Relaxed structures: Fm-3m Cu(111) on P63/m Ba4Ta2O9(0001)

21 cells of Cu(111) on 4 of Ba4Ta2O9(0001), with [14-5] along [1-210]; the film is strained by +5.0% and +5.0% in the plane and −3.2% along its normal. The learned potential PET-MAD placed the film on the substrate, for up to three pairs of terminations. DFT then relaxed up to 6 Å on each side of the interface, with the rest of the substrate held and the rest of the film rigid, and the same atoms of each slab alone.

The interface (Ba48Cu126O108Ta24), relaxed in r2SCAN+rVV10:
306
Lattice="6.0694 10.5126 0 -12.1389 0 0 0 0 50.4" pbc="T T F"
Ba -6.033 10.47 6.849
Ba 0.036 10.47 6.849
O -4.056 10.033 8.166
O 2.014 10.033 8.166
O -6.428 1.758 8.334
O -0.359 1.758 8.334
O -1.27 9.132 8.327
O 4.799 9.132 8.327
O -4.518 4.026 8.385
O 1.551 4.026 8.385
O -7.381 4.54 8.416
O -1.311 4.54 8.416
O -3.463 7.179 8.361
O 2.607 7.179 8.361
Ba -6.027 6.808 8.68
Ba 0.042 6.808 8.68
Ba -9.107 1.915 8.807
Ba -3.038 1.915 8.807
Ta -6.088 3.471 9.191
Ta -0.018 3.471 9.191
Ta -2.981 8.76 9.169
Ta 3.088 8.76 9.169
Ba -9.096 5.264 10.507
Ba -3.027 5.264 10.507
O -4.467 8.309 10.634
O 1.602 8.309 10.634
O -4.894 2.469 10.698
O 1.175 2.469 10.698
O -7.532 2.931 10.711
O -1.462 2.931 10.711
O -5.811 5 10.67
O 0.258 5 10.67
O -1.855 7.766 10.664
O 4.215 7.766 10.664
O -2.719 10.291 10.668
O 3.35 10.291 10.668
Ba -6.073 0.001 10.765
Ba -0.004 0.001 10.765
Ta -6.069 3.504 12.161
Ta 0 3.504 12.161
Ta -3.035 8.761 12.161
Ta 3.035 8.761 12.161
Ba -9.104 1.752 12.608
Ba -3.035 1.752 12.608
Ba -6.069 7.008 12.608
Ba 0 7.008 12.608
O -6.485 1.862 13.005
O -0.415 1.862 13.005
O -4.439 3.966 13.005
O 1.63 3.966 13.005
O -7.284 4.685 13.005
O -1.214 4.685 13.005
O -3.45 7.118 13.005
O 2.619 7.118 13.005
O -1.405 9.222 13.005
O 4.665 9.222 13.005
O -4.249 9.941 13.005
O 1.82 9.941 13.005
Ba -6.069 0 14.779
Ba 0 0 14.779
Ba -3.035 5.256 14.779
Ba 3.035 5.256 14.779
O -7.89 0.571 16.553
O -1.82 0.571 16.553
O -10.734 1.291 16.553
O -4.665 1.291 16.553
O -8.689 3.394 16.553
O -2.619 3.394 16.553
O -4.855 5.827 16.553
O 1.215 5.827 16.553
O -7.7 6.547 16.553
O -1.63 6.547 16.553
O -5.654 8.651 16.553
O 0.416 8.651 16.553
Ba -6.069 3.504 16.95
Ba 0 3.504 16.95
Ba -3.035 8.761 16.95
Ba 3.035 8.761 16.95
Ta -9.104 1.752 17.397
Ta -3.035 1.752 17.397
Ta -6.069 7.008 17.397
Ta 0 7.008 17.397
Ba -6.069 0 18.883
Ba 0 0 18.883
O -9.394 0.235 18.883
O -3.325 0.235 18.883
O -7.645 2.26 18.883
O -1.576 2.26 18.883
O -10.273 2.762 18.883
O -4.204 2.762 18.883
Ba -3.035 5.256 18.883
Ba 3.035 5.256 18.883
O -6.359 5.491 18.883
O -0.29 5.491 18.883
O -4.61 7.516 18.883
O 1.459 7.516 18.883
O -7.239 8.018 18.883
O -1.169 8.018 18.883
Ta -9.104 1.752 20.369
Ta -3.035 1.752 20.369
Ta -6.069 7.008 20.369
Ta 0 7.008 20.369
Ba -6.069 3.504 20.817
Ba 0 3.504 20.817
Ba -3.035 8.761 20.817
Ba 3.035 8.761 20.817
O -7.89 0.571 21.214
O -1.82 0.571 21.214
O -10.734 1.291 21.214
O -4.665 1.291 21.214
O -8.689 3.394 21.214
O -2.619 3.394 21.214
O -4.855 5.827 21.214
O 1.215 5.827 21.214
O -7.7 6.547 21.214
O -1.63 6.547 21.214
O -5.654 8.651 21.214
O 0.416 8.651 21.214
Ba -6.069 0 22.988
Ba 0 0 22.988
Ba -3.035 5.256 22.988
Ba 3.035 5.256 22.988
O -6.485 1.862 24.762
O -0.415 1.862 24.762
O -4.439 3.966 24.762
O 1.63 3.966 24.762
O -7.284 4.685 24.762
O -1.214 4.685 24.762
O -3.45 7.118 24.762
O 2.619 7.118 24.762
O -1.405 9.222 24.762
O 4.665 9.222 24.762
O -4.249 9.941 24.762
O 1.82 9.941 24.762
Ba -9.104 1.752 25.158
Ba -3.035 1.752 25.158
Ba -6.069 7.008 25.158
Ba 0 7.008 25.158
Ta -6.068 3.504 25.611
Ta 0.001 3.504 25.612
Ta -3.035 8.764 25.594
Ta 3.034 8.764 25.594
Ba -3.038 5.258 27.004
Ba 3.032 5.257 27.004
O -4.902 2.49 27.101
O 1.167 2.489 27.1
O -7.505 3.039 27.135
O -1.436 3.039 27.135
O -5.749 5.027 27.083
O 0.321 5.026 27.086
O -1.863 7.745 27.08
O 4.205 7.744 27.079
O -4.501 8.206 27.053
O 1.567 8.208 27.052
O -2.778 10.261 27.097
O 3.293 10.262 27.096
Ba -6.071 0.011 27.238
Ba 0.001 0.011 27.238
Ta -6.026 3.495 28.593
Ta 0.046 3.493 28.595
Ta -3.058 8.741 28.578
Ta 3.011 8.743 28.577
Ba -6.073 7.193 29
Ba -0.004 7.192 29
Ba -9.073 1.549 29.13
Ba -3.006 1.555 29.115
O -6.506 1.93 29.443
O -0.437 1.927 29.44
O -4.311 3.87 29.395
O 1.761 3.862 29.397
O -3.417 7.028 29.398
O 2.649 7.029 29.394
O -1.5 9.297 29.417
O 4.569 9.296 29.417
O -4.366 9.809 29.353
O 1.703 9.811 29.352
O -7.1 4.798 29.52
O -1.025 4.795 29.528
Ba -9.052 5.199 30.878
Ba -2.984 5.196 30.882
Cu -8.943 0.119 33.671
Cu -6.345 0.625 33.662
Cu -3.737 1.123 33.687
Cu -1.148 1.627 33.676
Cu -10.674 2.127 33.688
Cu -8.089 2.625 33.705
Cu -5.477 3.133 33.688
Cu -0.285 4.135 33.704
Cu 0.588 6.621 33.708
Cu 3.195 7.132 33.747
Cu -6.348 7.607 33.688
Cu -3.741 8.108 33.69
Cu -1.139 8.616 33.672
Cu 1.464 9.117 33.668
Cu 4.066 9.618 33.664
Cu -5.472 10.123 33.661
Cu -2.882 3.595 33.774
Cu 2.294 4.603 33.817
Cu -7.194 5.128 33.757
Cu -4.635 5.631 33.769
Cu -1.985 6.143 33.789
Cu -0.846 0.114 35.621
Cu -10.393 0.606 35.626
Cu -7.782 1.102 35.633
Cu -5.19 1.613 35.63
Cu 0.013 2.615 35.638
Cu -5.187 8.635 35.632
Cu -2.584 9.131 35.629
Cu 0.019 9.639 35.621
Cu 2.619 10.119 35.625
Cu -2.578 2.085 35.663
Cu -9.524 3.086 35.679
Cu -6.925 3.605 35.66
Cu -4.34 4.113 35.678
Cu -1.724 4.613 35.685
Cu 0.844 5.137 35.685
Cu -8.657 5.629 35.691
Cu -6.07 6.147 35.689
Cu -3.462 6.636 35.68
Cu -0.842 7.16 35.676
Cu 1.74 7.635 35.655
Cu 4.361 8.146 35.652
Cu -4.896 0.109 37.612
Cu -2.294 0.593 37.619
Cu 0.304 1.107 37.613
Cu -9.233 1.591 37.621
Cu -6.634 2.1 37.62
Cu -4.035 2.6 37.623
Cu -1.431 3.101 37.628
Cu 1.162 3.609 37.627
Cu -8.372 4.107 37.633
Cu -5.778 4.615 37.633
Cu -3.175 5.115 37.635
Cu -0.579 5.628 37.638
Cu 2.026 6.124 37.633
Cu -7.51 6.632 37.638
Cu -4.905 7.133 37.632
Cu -2.302 7.631 37.63
Cu 0.306 8.138 37.627
Cu 2.904 8.623 37.622
Cu -6.628 9.129 37.62
Cu -4.031 9.621 37.615
Cu -1.428 10.117 37.615
Cu -8.934 0.088 39.598
Cu -6.333 0.588 39.598
Cu -3.732 1.089 39.598
Cu -1.131 1.589 39.598
Cu -10.668 2.09 39.598
Cu -8.067 2.591 39.598
Cu -5.466 3.091 39.598
Cu -2.865 3.592 39.598
Cu -0.264 4.092 39.598
Cu 2.338 4.593 39.598
Cu -7.2 5.094 39.598
Cu -4.599 5.594 39.598
Cu -1.998 6.095 39.598
Cu 0.604 6.595 39.598
Cu 3.205 7.096 39.598
Cu -6.333 7.597 39.598
Cu -3.732 8.097 39.598
Cu -1.131 8.598 39.598
Cu 1.471 9.098 39.598
Cu 4.072 9.599 39.598
Cu -5.466 10.1 39.598
Cu -0.844 0.086 41.571
Cu -10.382 0.586 41.571
Cu -7.781 1.087 41.571
Cu -5.18 1.587 41.571
Cu -2.579 2.088 41.571
Cu 0.023 2.589 41.571
Cu -9.515 3.089 41.571
Cu -6.914 3.59 41.571
Cu -4.313 4.09 41.571
Cu -1.711 4.591 41.571
Cu 0.89 5.092 41.571
Cu -8.648 5.592 41.571
Cu -6.047 6.093 41.571
Cu -3.446 6.593 41.571
Cu -0.844 7.094 41.571
Cu 1.757 7.595 41.571
Cu 4.358 8.095 41.571
Cu -5.18 8.596 41.571
Cu -2.578 9.096 41.571
Cu 0.023 9.597 41.571
Cu 2.624 10.098 41.571
Cu -4.89 0.088 43.524
Cu -2.288 0.589 43.524
Cu 0.313 1.089 43.524
Cu -9.225 1.59 43.524
Cu -6.624 2.09 43.524
Cu -4.023 2.591 43.524
Cu -1.422 3.092 43.524
Cu 1.18 3.592 43.524
Cu -8.358 4.093 43.524
Cu -5.757 4.593 43.524
Cu -3.156 5.094 43.524
Cu -0.554 5.595 43.524
Cu 2.047 6.095 43.524
Cu -7.491 6.596 43.524
Cu -4.89 7.096 43.524
Cu -2.288 7.597 43.524
Cu 0.313 8.098 43.524
Cu 2.914 8.598 43.524
Cu -6.624 9.099 43.524
Cu -4.023 9.599 43.524
Cu -1.421 10.1 43.524

The strained slab of Fm-3m Cu(111) alone (Cu126), relaxed in r2SCAN+rVV10:
126
Lattice="6.0694 10.5126 0 -12.1389 0 0 0 0 23.04" pbc="T T F"
Cu -8.95 0.11 6.611
Cu -6.349 0.611 6.611
Cu -3.748 1.112 6.611
Cu -1.147 1.612 6.611
Cu -10.684 2.113 6.611
Cu -8.083 2.613 6.611
Cu -5.482 3.114 6.611
Cu -2.881 3.615 6.611
Cu -0.279 4.115 6.611
Cu 2.322 4.616 6.611
Cu -7.216 5.116 6.611
Cu -4.615 5.617 6.611
Cu -2.014 6.118 6.611
Cu 0.588 6.618 6.611
Cu 3.189 7.119 6.611
Cu -6.349 7.619 6.611
Cu -3.748 8.12 6.611
Cu -1.147 8.621 6.611
Cu 1.455 9.121 6.611
Cu 4.056 9.622 6.611
Cu -5.482 10.122 6.611
Cu -0.858 0.111 8.562
Cu -10.396 0.612 8.562
Cu -7.795 1.113 8.562
Cu -5.193 1.613 8.562
Cu -2.592 2.114 8.562
Cu 0.009 2.614 8.562
Cu -9.529 3.115 8.562
Cu -6.928 3.616 8.562
Cu -4.326 4.116 8.562
Cu -1.725 4.617 8.562
Cu 0.876 5.117 8.562
Cu -8.662 5.618 8.562
Cu -6.061 6.119 8.562
Cu -3.459 6.619 8.562
Cu -0.858 7.12 8.562
Cu 1.743 7.62 8.562
Cu 4.344 8.121 8.562
Cu -5.193 8.622 8.562
Cu -2.592 9.122 8.562
Cu 0.009 9.623 8.562
Cu 2.61 10.123 8.562
Cu -4.904 0.112 10.531
Cu -2.303 0.613 10.531
Cu 0.298 1.113 10.531
Cu -9.24 1.614 10.531
Cu -6.639 2.115 10.531
Cu -4.037 2.615 10.531
Cu -1.436 3.116 10.531
Cu 1.165 3.616 10.531
Cu -8.373 4.117 10.531
Cu -5.771 4.618 10.531
Cu -3.17 5.118 10.531
Cu -0.569 5.619 10.531
Cu 2.032 6.119 10.531
Cu -7.506 6.62 10.531
Cu -4.904 7.121 10.531
Cu -2.303 7.621 10.531
Cu 0.298 8.122 10.531
Cu 2.899 8.622 10.531
Cu -6.639 9.123 10.531
Cu -4.037 9.624 10.531
Cu -1.436 10.124 10.531
Cu -8.95 0.114 12.503
Cu -6.348 0.615 12.503
Cu -3.747 1.115 12.503
Cu -1.146 1.616 12.503
Cu -10.684 2.116 12.503
Cu -8.082 2.617 12.503
Cu -5.481 3.118 12.503
Cu -2.88 3.618 12.503
Cu -0.279 4.119 12.503
Cu 2.322 4.619 12.503
Cu -7.215 5.12 12.503
Cu -4.614 5.621 12.503
Cu -2.013 6.121 12.503
Cu 0.588 6.622 12.503
Cu 3.189 7.122 12.503
Cu -6.348 7.623 12.503
Cu -3.747 8.124 12.503
Cu -1.146 8.624 12.503
Cu 1.455 9.125 12.503
Cu 4.056 9.625 12.503
Cu -5.481 10.126 12.503
Cu -0.86 0.112 14.476
Cu -10.397 0.613 14.476
Cu -7.796 1.113 14.476
Cu -5.195 1.614 14.476
Cu -2.594 2.114 14.476
Cu 0.007 2.615 14.476
Cu -9.53 3.116 14.476
Cu -6.929 3.616 14.476
Cu -4.328 4.117 14.476
Cu -1.727 4.617 14.476
Cu 0.874 5.118 14.476
Cu -8.663 5.619 14.476
Cu -6.062 6.119 14.476
Cu -3.461 6.62 14.476
Cu -0.86 7.12 14.476
Cu 1.742 7.621 14.476
Cu 4.343 8.122 14.476
Cu -5.195 8.622 14.476
Cu -2.594 9.123 14.476
Cu 0.007 9.623 14.476
Cu 2.609 10.124 14.476
Cu -4.905 0.114 16.429
Cu -2.304 0.615 16.429
Cu 0.297 1.116 16.429
Cu -9.24 1.616 16.429
Cu -6.639 2.117 16.429
Cu -4.038 2.617 16.429
Cu -1.437 3.118 16.429
Cu 1.164 3.619 16.429
Cu -8.373 4.119 16.429
Cu -5.772 4.62 16.429
Cu -3.171 5.12 16.429
Cu -0.57 5.621 16.429
Cu 2.031 6.122 16.429
Cu -7.506 6.622 16.429
Cu -4.905 7.123 16.429
Cu -2.304 7.623 16.429
Cu 0.297 8.124 16.429
Cu 2.899 8.625 16.429
Cu -6.639 9.125 16.429
Cu -4.038 9.626 16.429
Cu -1.437 10.126 16.429
